Relaxed point defects in AgAlZn2TeS3 (Pmn21)

Each is one defect in a periodic cell, named by the atoms that it adds and removes. Nearby atoms may have rearranged, and its site needn't be the most stable one. Unless it was free, the lattice is the bulk crystal's, which may come from another functional.

Al in place of one Te atom (Ag6Al7S18Te5Zn12, charge -2, atomic moments summing to 0.5 μB), loosely relaxed in r2SCAN:
48
Lattice="0 6.9817 -6.4469 8.0416 0 -6.4469 -8.0416 -6.9817 -6.4469" pbc="T T T"
Te 0.006 -1.095 -16.697
Al 0.017 1.467 -16.035
S -0.003 -5.524 -13.776
S 0.004 1.543 -13.778
S -2.128 -2.393 -13.644
S 2.141 -2.431 -13.632
S 5.918 4.61 -13.637
Te -3.986 1.025 -13.515
Te 4.017 1.042 -13.473
Ag 0.048 -0.942 -12.97
Al -4 -1.478 -12.768
Zn -1.872 -4.548 -12.748
Zn -1.89 2.405 -12.686
Zn 1.899 2.471 -12.728
S -3.959 -1.555 -10.516
S 3.988 -1.464 -10.454
Al 0.063 -1.035 -10.5
S 4.03 5.513 -10.526
S 1.95 -4.73 -10.435
S -1.852 -4.589 -10.416
S -1.914 2.437 -10.368
S 6.153 2.375 -10.408
S 1.842 2.468 -10.395
Ag -3.995 -5.959 -9.836
Ag -3.958 0.909 -9.79
Ag 3.901 1.026 -9.832
Zn 1.886 -2.445 -9.71
Al -0.044 1.323 -9.655
Zn 2.049 4.622 -9.568
Zn -5.861 -2.453 -9.523
Zn -1.868 -2.304 -9.477
Zn 5.899 4.53 -9.542
Ag -0.087 -1.069 -7.921
S 0.004 1.543 -7.312
S 2.19 -2.407 -7.221
S 2.159 4.605 -7.19
S -2.262 -2.475 -7.087
Te 4.039 1.071 -7.052
Ag 0.015 5.97 -6.569
Al 4.021 -1.471 -6.358
Zn -6.133 -4.595 -6.319
Al -4.059 -1.479 -6.255
Zn -1.879 2.422 -6.327
Zn 1.877 2.43 -6.33
Te -0.014 -1.035 -4.064
S 1.876 2.384 -3.969
Al -0.008 1.406 -3.159
Zn -2.099 -2.363 -3.127

Al in place of one Ag atom (Ag5Al7S18Te6Zn12, charge +2), loosely relaxed in r2SCAN:
48
Lattice="0 6.9817 -6.4469 8.0416 0 -6.4469 -8.0416 -6.9817 -6.4469" pbc="T T T"
Te 0.007 -1.073 -16.783
Al -0.002 1.441 -16.072
S 0.013 -5.533 -13.821
S -0.007 1.465 -13.795
S -2.153 -2.392 -13.703
S 5.837 4.557 -13.717
Te -3.992 1.075 -13.565
Te 3.983 1.111 -13.6
Ag 0.052 -1.057 -13.235
Zn -1.856 -4.536 -12.817
Al -4.024 -1.465 -12.846
Zn -1.863 2.378 -12.772
Zn 1.833 2.397 -12.772
S -4.008 -1.495 -10.571
S 4.009 5.49 -10.566
S -1.878 -4.616 -10.463
S 1.875 -4.598 -10.463
S 4.025 -1.475 -10.543
Te -0.001 -1.09 -10.455
S 6.152 2.386 -10.467
S -1.867 2.347 -10.423
S 1.853 2.363 -10.431
Ag -4.037 -5.993 -9.874
Ag -4.064 0.969 -9.919
Ag 4.001 1.006 -9.89
Zn -2.095 -2.442 -9.682
Zn 2.075 -2.434 -9.67
Zn -5.906 -2.433 -9.599
Al -0.005 1.359 -9.638
Zn 2.166 4.502 -9.571
Zn 5.922 4.562 -9.597
S -0.006 1.199 -7.29
S -5.776 -2.408 -7.248
S -1.952 -2.253 -7.208
S 1.95 -2.264 -7.208
S 2.098 4.572 -7.245
Te 4.07 1.064 -7.143
Al -0.003 -1.061 -6.654
Ag -0.047 5.968 -6.639
Zn -6.127 -4.563 -6.372
Al -3.988 -1.378 -6.355
Al 4.005 -1.407 -6.368
Zn 1.964 2.401 -6.355
Zn -1.946 2.408 -6.339
Te -0.006 -1.052 -3.983
S 1.892 2.382 -4.03
Zn -2.164 -2.483 -3.16
Al 0.002 1.527 -3.181

Al in place of one Ag atom (Ag5Al7S18Te6Zn12, charge +1, atomic moments summing to 0.5 μB), relaxed in r2SCAN:
48
Lattice="0 6.9817 -6.4469 8.0416 0 -6.4469 -8.0416 -6.9817 -6.4469" pbc="T T T"
Te 0 -1.071 -16.788
Al -0.002 1.437 -16.052
S -0.006 -5.555 -13.851
S 0.008 1.469 -13.777
S -2.133 -2.387 -13.674
S 2.117 -2.404 -13.656
S 5.921 4.578 -13.736
Te -4.021 1.055 -13.566
Te 4.039 1.059 -13.575
Ag -0.009 -1.013 -13.048
Zn -1.861 -4.554 -12.825
Al -4.025 -1.466 -12.849
Zn -1.897 2.363 -12.791
Zn 1.905 2.389 -12.793
S -4.034 -1.503 -10.573
S 4.04 5.496 -10.574
S -1.869 -4.617 -10.467
S 1.87 -4.611 -10.469
S 4.007 -1.482 -10.548
S 1.875 2.38 -10.452
S 6.154 2.392 -10.461
S -1.877 2.367 -10.445
Te -0.012 -1.078 -10.248
Ag -4.028 -5.988 -9.88
Ag -4.06 0.971 -9.891
Ag 4.006 1.001 -9.871
Zn -2.167 -2.474 -9.611
Zn 2.129 -2.474 -9.594
Zn -5.934 -2.431 -9.566
Al 0.002 1.464 -9.604
Zn 2.126 4.556 -9.637
Zn 5.926 4.556 -9.575
S 0.02 1.436 -7.302
S 2.135 4.595 -7.285
S -2.163 -2.408 -7.21
S 2.158 -2.379 -7.205
Te 4.05 1.069 -7.12
Al -0.011 -1.06 -6.932
Ag 0.001 5.956 -6.647
Zn -6.166 -4.591 -6.384
Al -4.065 -1.453 -6.364
Al 4.081 -1.437 -6.386
Zn 1.949 2.455 -6.356
Zn -1.904 2.445 -6.343
Te 0.002 -1.056 -4.12
S 1.894 2.394 -4.019
Zn -2.119 -2.434 -3.197
Al 0.002 1.468 -3.222

Al in place of one Zn atom (Ag6Al7S18Te6Zn11, charge +1), loosely relaxed in r2SCAN:
48
Lattice="0 6.9817 -6.4469 8.0416 0 -6.4469 -8.0416 -6.9817 -6.4469" pbc="T T T"
Te -0.005 -1.069 -16.742
Al -0.032 1.446 -16.057
S 0.001 1.485 -13.795
S 0.057 -5.463 -13.745
S -2.167 -2.383 -13.672
S 5.901 4.591 -13.66
Te 4.025 1.05 -13.555
Te -4.015 1.086 -13.542
Ag -0.061 -0.985 -13.082
Zn -1.915 -4.534 -12.775
Al -4.042 -1.478 -12.803
Zn 1.907 2.425 -12.8
Zn -1.848 2.484 -12.778
S 4.02 5.496 -10.551
S 1.859 -4.583 -10.524
S -4.027 -1.471 -10.539
S 4.036 -1.491 -10.534
S 1.875 2.388 -10.455
S -1.895 -4.592 -10.437
S -1.875 2.38 -10.447
S 6.17 2.374 -10.434
Te -0.008 -1.052 -10.334
Ag -4.054 -5.996 -9.883
Ag -4.024 1.012 -9.857
Ag 3.993 1.001 -9.87
Zn -5.924 -2.446 -9.593
Zn -2.124 -2.417 -9.579
Zn 2.115 -2.38 -9.572
Al 0.004 1.461 -9.59
Zn 2.127 4.541 -9.57
Zn 5.897 4.535 -9.582
S 0.005 1.474 -7.323
S -5.887 -2.447 -7.187
S -2.14 -2.369 -7.228
S 2.15 -2.397 -7.231
S 2.134 4.596 -7.214
Te 4.047 1.062 -7.107
Ag 0.025 -0.998 -6.615
Ag -0.002 5.959 -6.609
Al -6.124 -4.554 -6.364
Al 4.025 -1.459 -6.374
Zn 1.91 2.424 -6.362
Al -3.99 -1.446 -6.343
Zn -1.885 2.426 -6.344
S 1.887 2.385 -4
Te 0.007 -1.06 -3.854
Al 0.012 1.454 -3.172
Zn -2.111 -2.443 -3.112
